Relaxed structures: Pnma YCuS2(100) on P-4m2 InGaP2(001) [zincblende (100)]

4 cells of YCuS2(100) on 6 of InGaP2(001), with [010] along [010]; the film is strained by +1.4% and −4.0% in the plane and +2.0% along its normal. The learned potential PET-MAD placed the film on the substrate, for up to three pairs of terminations. DFT then relaxed up to 6 Å on each side of the interface, with the rest of the substrate held and the rest of the film rigid, and the same atoms of each slab alone.

The interface (24 Cu, 24 Ga, 24 In, 48 P, 48 S and 24 Y atoms), relaxed in r2SCAN+rVV10:
192
Lattice="0 7.9693 0 -11.954 -3.9847 0 0 0 56" pbc="T T F"
Ga -9.961 -1.993 7.125
Ga -5.976 1.992 7.125
Ga -1.991 5.976 7.125
P -5.975 -0.193 7.211
P -9.963 0.193 7.211
P -1.993 0.193 7.211
P -9.96 3.791 7.211
P -1.991 3.791 7.211
P -5.978 4.178 7.211
In -7.97 -0.002 8.85
In -3.985 3.983 8.85
In -0.001 7.968 8.85
In -3.985 -0.002 8.851
In -7.97 3.982 8.851
In -0.001 3.982 8.851
P -7.967 -1.994 10.41
P -11.951 1.99 10.41
P -7.972 1.989 10.41
P -3.982 1.99 10.41
P -0.002 1.989 10.41
P -3.987 5.973 10.41
Ga -9.962 -1.992 11.707
Ga -5.977 -1.992 11.707
Ga -9.962 1.992 11.707
Ga -5.977 1.992 11.707
Ga -1.992 1.992 11.707
Ga -1.992 5.977 11.707
P -9.962 0 13.014
P -5.977 0 13.014
P -1.992 0 13.014
P -9.962 3.985 13.014
P -5.977 3.985 13.014
P -1.992 3.985 13.014
In -7.969 0 14.562
In -3.985 0 14.562
In 0 0 14.562
In -7.969 3.985 14.562
In -3.985 3.985 14.562
In 0 3.985 14.562
P -7.969 -1.992 16.11
P -7.969 1.992 16.11
P -3.985 1.992 16.11
P 0 1.992 16.11
P -3.985 5.977 16.11
P 0 5.977 16.11
Ga -9.962 -1.992 17.416
Ga -5.977 -1.992 17.416
Ga -9.962 1.992 17.416
Ga -5.977 1.992 17.416
Ga -1.992 1.992 17.416
Ga -1.992 5.977 17.416
P -9.962 0 18.723
P -5.977 0 18.723
P -1.992 0 18.723
P -9.962 3.985 18.723
P -5.977 3.985 18.723
P -1.992 3.985 18.723
In -7.969 0 20.271
In -3.985 0 20.271
In 0 0 20.271
In -7.969 3.985 20.271
In -3.985 3.985 20.271
In 0 3.985 20.271
P -7.969 -1.992 21.819
P -7.969 1.992 21.819
P -3.985 1.992 21.819
P 0 1.992 21.819
P -3.985 5.977 21.819
P 0 5.977 21.819
Ga -9.962 -1.992 23.126
Ga -5.977 -1.992 23.126
Ga -9.962 1.992 23.126
Ga -5.977 1.992 23.126
Ga -1.992 1.992 23.126
Ga -1.992 5.977 23.126
P -6.066 -0.006 24.43
P -1.962 0.016 24.358
P -6.066 3.991 24.43
P -1.962 3.969 24.358
P -9.908 -0.009 24.512
P -9.908 3.993 24.512
In -3.994 -0.052 25.82
In -3.994 4.035 25.821
In -0.021 4.024 25.961
In -0.021 7.928 25.961
In -7.942 -0.024 26.189
In -7.941 4.006 26.189
P -3.404 5.977 27.31
P -4.446 1.992 27.352
Ga -2.307 1.991 27.486
P -0.282 5.976 27.531
P -0.12 1.991 27.568
P -7.782 -1.993 27.831
P -7.906 1.991 27.813
Ga -5.472 5.976 28.107
Ga -10.115 1.991 28.37
S -5.238 -0.163 29.755
S -5.239 4.143 29.754
S -10.756 0.113 29.858
S -10.755 3.868 29.858
Y -6.593 1.99 30.44
Y -0.281 1.99 30.501
Y -0.615 5.976 30.498
Y -6.872 -1.995 30.754
Cu -4.334 -0.069 31.84
S -2.011 0.037 31.799
S -2.011 3.944 31.799
Cu -4.335 4.051 31.838
S -8.04 0.072 32.006
S -8.039 3.908 32.007
Cu -10.329 0.015 32.062
Cu -10.328 3.968 32.063
S -5.114 1.99 32.849
S -11.105 -1.995 32.997
S -11.17 1.991 32.994
Cu -2.817 1.997 33.018
S -5.124 5.975 32.987
Cu -2.816 5.972 33.011
Cu -8.84 -1.99 33.109
Cu -8.864 1.99 33.108
Y -6.536 0.01 34.27
Y -0.616 -0.004 34.26
Y -6.537 3.97 34.27
Y -0.615 3.985 34.26
S -8.049 -1.995 35.205
S -8.049 1.99 35.205
S -2.071 1.99 35.205
S -2.071 5.975 35.205
S -11.036 -0.003 36.492
S -5.059 -0.003 36.492
S -11.036 3.982 36.492
S -5.059 3.982 36.492
Y -9.55 -1.998 37.435
Y -9.55 1.987 37.435
Y -3.573 1.987 37.435
Y -3.573 5.972 37.435
Cu -11.841 0.007 38.622
Cu -5.864 0.007 38.622
Cu -11.841 3.992 38.622
Cu -5.864 3.992 38.622
S -8.15 0.01 38.774
S -2.173 0.01 38.774
S -8.15 3.995 38.774
S -2.173 3.995 38.774
S -11.082 -1.99 39.755
S -11.082 1.995 39.755
S -5.105 1.995 39.755
S -5.105 5.979 39.755
Cu -7.391 -1.981 39.911
Cu -7.391 2.003 39.911
Cu -1.414 2.003 39.911
Cu -1.414 5.988 39.911
Y -9.679 0.015 41.093
Y -3.702 0.015 41.093
Y -9.679 4 41.093
Y -3.702 4 41.093
S -8.195 -1.982 42.041
S -8.195 2.003 42.041
S -2.219 2.003 42.041
S -2.219 5.988 42.041
S -11.183 0.01 43.322
S -5.206 0.01 43.322
S -11.183 3.995 43.322
S -5.206 3.995 43.322
Y -6.679 -1.981 44.262
Y -6.679 2.004 44.262
Y -0.702 2.004 44.262
Y -0.702 5.988 44.262
Cu -10.428 0.014 45.472
Cu -4.451 0.014 45.472
Cu -10.428 3.999 45.472
Cu -4.451 3.999 45.472
S -8.134 0.012 45.558
S -2.157 0.012 45.558
S -8.134 3.996 45.558
S -2.157 3.996 45.558
S -11.163 -1.983 46.594
S -11.163 2.001 46.594
S -5.186 2.001 46.594
S -5.186 5.986 46.594
Cu -8.871 -1.974 46.769
Cu -8.871 2.01 46.769
Cu -2.893 2.01 46.769
Cu -2.893 5.995 46.769
Y -6.764 0.01 47.827
Y -0.787 0.01 47.827
Y -6.764 3.995 47.827
Y -0.787 3.995 47.827
S -8.064 -1.984 48.891
S -8.064 2.001 48.891
S -2.087 2.001 48.891
S -2.087 5.985 48.891

The strained slab of Pnma YCuS2(100) alone (24 Cu, 48 S and 24 Y atoms), relaxed in r2SCAN+rVV10:
96
Lattice="0 7.9693 0 -11.954 -3.9847 0 0 0 33.6" pbc="T T F"
S -11.122 -0.003 7.19
S -5.145 -0.003 7.19
S -11.122 3.982 7.19
S -5.145 3.982 7.19
Y -6.449 -1.995 8.242
Y -6.449 1.99 8.242
Y -0.472 1.989 8.242
Y -0.472 5.974 8.242
Cu -10.327 -0.001 9.323
Cu -4.35 -0.001 9.323
Cu -10.327 3.984 9.323
Cu -4.35 3.984 9.323
S -8.039 -0.003 9.455
S -2.062 -0.003 9.455
S -8.039 3.982 9.455
S -2.062 3.982 9.455
S -11.059 -1.996 10.521
S -11.059 1.989 10.521
S -5.082 1.989 10.521
S -5.082 5.974 10.521
Cu -8.759 -1.993 10.579
Cu -8.759 1.992 10.579
Cu -2.783 1.992 10.579
Cu -2.783 5.976 10.579
Y -6.554 -0.003 11.808
Y -0.577 -0.003 11.808
Y -6.554 3.982 11.808
Y -0.577 3.982 11.808
S -8.027 -1.995 12.741
S -8.027 1.99 12.741
S -2.05 1.99 12.741
S -2.05 5.974 12.741
S -11.014 -0.003 14.028
S -5.037 -0.003 14.028
S -11.014 3.981 14.028
S -5.037 3.981 14.028
Y -9.528 -1.998 14.971
Y -9.528 1.986 14.971
Y -3.551 1.986 14.971
Y -3.551 5.971 14.971
Cu -11.819 0.007 16.159
Cu -5.842 0.007 16.159
Cu -11.819 3.991 16.159
Cu -5.842 3.991 16.159
S -8.128 0.01 16.31
S -2.151 0.01 16.31
S -8.128 3.994 16.31
S -2.151 3.994 16.31
S -11.06 -1.99 17.292
S -11.06 1.994 17.292
S -5.083 1.994 17.292
S -5.083 5.979 17.292
Cu -7.369 -1.982 17.447
Cu -7.369 2.003 17.447
Cu -1.392 2.003 17.447
Cu -1.392 5.987 17.447
Y -9.657 0.015 18.629
Y -3.68 0.015 18.629
Y -9.657 3.999 18.629
Y -3.68 3.999 18.629
S -8.174 -1.982 19.578
S -8.174 2.003 19.578
S -2.196 2.003 19.578
S -2.196 5.987 19.578
S -11.161 0.009 20.858
S -5.184 0.009 20.858
S -11.161 3.994 20.858
S -5.184 3.994 20.858
Y -6.657 -1.981 21.798
Y -6.657 2.003 21.798
Y -0.68 2.003 21.798
Y -0.68 5.988 21.798
Cu -10.406 0.014 23.009
Cu -4.429 0.014 23.009
Cu -10.406 3.998 23.009
Cu -4.429 3.998 23.009
S -8.112 0.011 23.095
S -2.135 0.011 23.095
S -8.112 3.996 23.095
S -2.135 3.996 23.095
S -11.141 -1.984 24.131
S -11.141 2.001 24.131
S -5.164 2.001 24.131
S -5.164 5.985 24.131
Cu -8.848 -1.975 24.305
Cu -8.848 2.01 24.305
Cu -2.872 2.01 24.305
Cu -2.872 5.995 24.305
Y -6.742 0.01 25.363
Y -0.765 0.01 25.363
Y -6.742 3.994 25.363
Y -0.765 3.994 25.363
S -8.042 -1.985 26.427
S -8.042 2 26.427
S -2.065 2 26.427
S -2.065 5.985 26.427

The interface (24 Cu, 24 Ga, 24 In, 48 P, 48 S and 24 Y atoms), relaxed in r2SCAN+rVV10:
192
Lattice="0 7.9693 0 -11.954 -3.9847 0 0 0 56" pbc="T T F"
In -7.974 0.008 7.117
In -0.005 0.008 7.117
In -3.99 3.993 7.117
P -7.972 -2.349 7.454
P -3.988 1.636 7.454
P -7.972 2.363 7.453
P -0.003 2.363 7.453
P -0.003 5.621 7.454
P -3.988 6.348 7.453
Ga -9.966 -1.991 8.845
Ga -5.983 -1.991 8.844
Ga -9.967 1.993 8.844
Ga -5.981 1.993 8.845
Ga -1.998 1.993 8.844
Ga -1.997 5.978 8.845
P -9.947 0 10.177
P -5.991 0 10.177
P -1.978 0 10.177
P -9.975 3.985 10.177
P -5.963 3.985 10.177
P -2.006 3.985 10.177
In -7.969 0 11.724
In -3.985 0 11.724
In 0 0 11.724
In -7.969 3.985 11.724
In -3.985 3.985 11.724
In 0 3.985 11.724
P -7.969 -1.992 13.272
P -7.969 1.992 13.272
P -3.985 1.992 13.272
P 0 1.992 13.272
P -3.985 5.977 13.272
P 0 5.977 13.272
Ga -9.962 -1.992 14.578
Ga -5.977 -1.992 14.578
Ga -9.962 1.992 14.578
Ga -5.977 1.992 14.578
Ga -1.992 1.992 14.578
Ga -1.992 5.977 14.578
P -9.962 0 15.885
P -5.977 0 15.885
P -1.992 0 15.885
P -9.962 3.985 15.885
P -5.977 3.985 15.885
P -1.992 3.985 15.885
In -7.969 0 17.433
In -3.985 0 17.433
In 0 0 17.433
In -7.969 3.985 17.433
In -3.985 3.985 17.433
In 0 3.985 17.433
P -7.969 -1.992 18.981
P -7.969 1.992 18.981
P -3.985 1.992 18.981
P 0 1.992 18.981
P -3.985 5.977 18.981
P 0 5.977 18.981
Ga -9.962 -1.992 20.288
Ga -5.977 -1.992 20.288
Ga -9.962 1.992 20.288
Ga -5.977 1.992 20.288
Ga -1.992 1.992 20.288
Ga -1.992 5.977 20.288
P -9.962 0 21.594
P -5.977 0 21.594
P -1.992 0 21.594
P -9.962 3.985 21.594
P -5.977 3.985 21.594
P -1.992 3.985 21.594
In -7.969 0 23.142
In -3.985 0 23.142
In 0 0 23.142
In -7.969 3.985 23.142
In -3.985 3.985 23.142
In 0 3.985 23.142
P -7.913 -2.017 24.623
P -7.913 2.017 24.623
P -0.077 2.007 24.684
P -0.078 5.962 24.684
P -3.963 1.981 24.774
P -3.963 5.988 24.774
Ga -9.95 -1.958 25.826
Ga -9.952 1.959 25.826
Ga -5.996 -1.962 26.047
Ga -5.997 1.96 26.047
Ga -1.984 2.026 26.186
Ga -1.984 5.941 26.185
P -9.423 0.001 27.073
P -10.459 3.985 27.109
P -6.349 -0.001 27.401
P -5.793 3.983 27.452
P -1.68 -0.001 27.582
In -8.181 3.982 27.602
P -2.145 3.984 27.636
In -11.654 -0.002 27.877
In -4.035 -0.002 28.196
S -11.175 -1.875 29.762
S -11.175 1.873 29.762
S -4.809 1.896 29.892
S -4.808 6.07 29.893
Y -0.63 -0.002 30.405
Y -6.574 -0.002 30.492
Y -6.237 3.984 30.541
Y -0.742 3.983 30.851
S -7.991 -2.029 31.808
S -7.991 2.025 31.809
Cu -10.307 -1.938 31.866
Cu -10.31 1.94 31.867
S -2.062 1.931 31.989
S -2.061 6.035 31.989
Cu -4.352 1.97 32.093
Cu -4.35 5.99 32.094
S -11.114 3.983 32.858
S -11.066 -0.002 33.035
Cu -8.754 0.009 32.995
S -5.188 -0.003 33.014
Cu -8.814 3.984 33.028
S -5.123 3.982 33.029
Cu -2.873 -0.003 33.098
Cu -2.849 3.973 33.095
Y -6.602 -1.992 34.269
Y -6.601 1.988 34.269
Y -0.576 1.972 34.279
Y -0.576 5.993 34.279
S -8.059 -0.002 35.21
S -2.082 -0.002 35.21
S -8.059 3.983 35.21
S -2.082 3.983 35.21
S -11.047 -1.995 36.497
S -11.047 1.99 36.497
S -5.07 1.99 36.497
S -5.07 5.975 36.497
Y -9.561 -0.005 37.44
Y -3.584 -0.005 37.44
Y -9.561 3.98 37.44
Y -3.584 3.98 37.44
Cu -11.852 -1.985 38.627
Cu -11.852 2 38.627
Cu -5.875 2 38.627
Cu -5.875 5.985 38.627
S -8.16 -1.982 38.779
S -8.16 2.003 38.779
S -2.183 2.003 38.779
S -2.183 5.988 38.779
S -11.093 0.003 39.76
S -5.115 0.003 39.76
S -11.093 3.988 39.76
S -5.115 3.988 39.76
Cu -7.402 0.012 39.915
Cu -1.425 0.012 39.915
Cu -7.402 3.996 39.915
Cu -1.425 3.996 39.915
Y -9.69 -1.977 41.098
Y -9.69 2.008 41.098
Y -3.713 2.008 41.098
Y -3.713 5.993 41.098
S -8.206 0.011 42.046
S -2.229 0.011 42.046
S -8.206 3.996 42.046
S -2.229 3.996 42.046
S -11.194 -1.982 43.327
S -11.194 2.003 43.327
S -5.217 2.003 43.327
S -5.217 5.987 43.327
Y -6.689 0.012 44.267
Y -0.712 0.012 44.267
Y -6.689 3.997 44.267
Y -0.712 3.997 44.267
Cu -10.439 -1.978 45.477
Cu -10.439 2.007 45.477
Cu -4.462 2.007 45.477
Cu -4.462 5.992 45.477
S -8.145 -1.98 45.563
S -8.145 2.005 45.563
S -2.168 2.004 45.563
S -2.168 5.989 45.563
S -11.174 0.009 46.599
S -5.197 0.01 46.599
S -11.174 3.994 46.599
S -5.197 3.994 46.599
Cu -8.881 0.019 46.774
Cu -2.904 0.019 46.774
Cu -8.881 4.003 46.774
Cu -2.904 4.003 46.774
Y -6.775 -1.982 47.832
Y -6.775 2.003 47.832
Y -0.798 2.003 47.832
Y -0.798 5.988 47.832
S -8.074 0.009 48.896
S -2.097 0.009 48.896
S -8.074 3.993 48.896
S -2.097 3.993 48.896
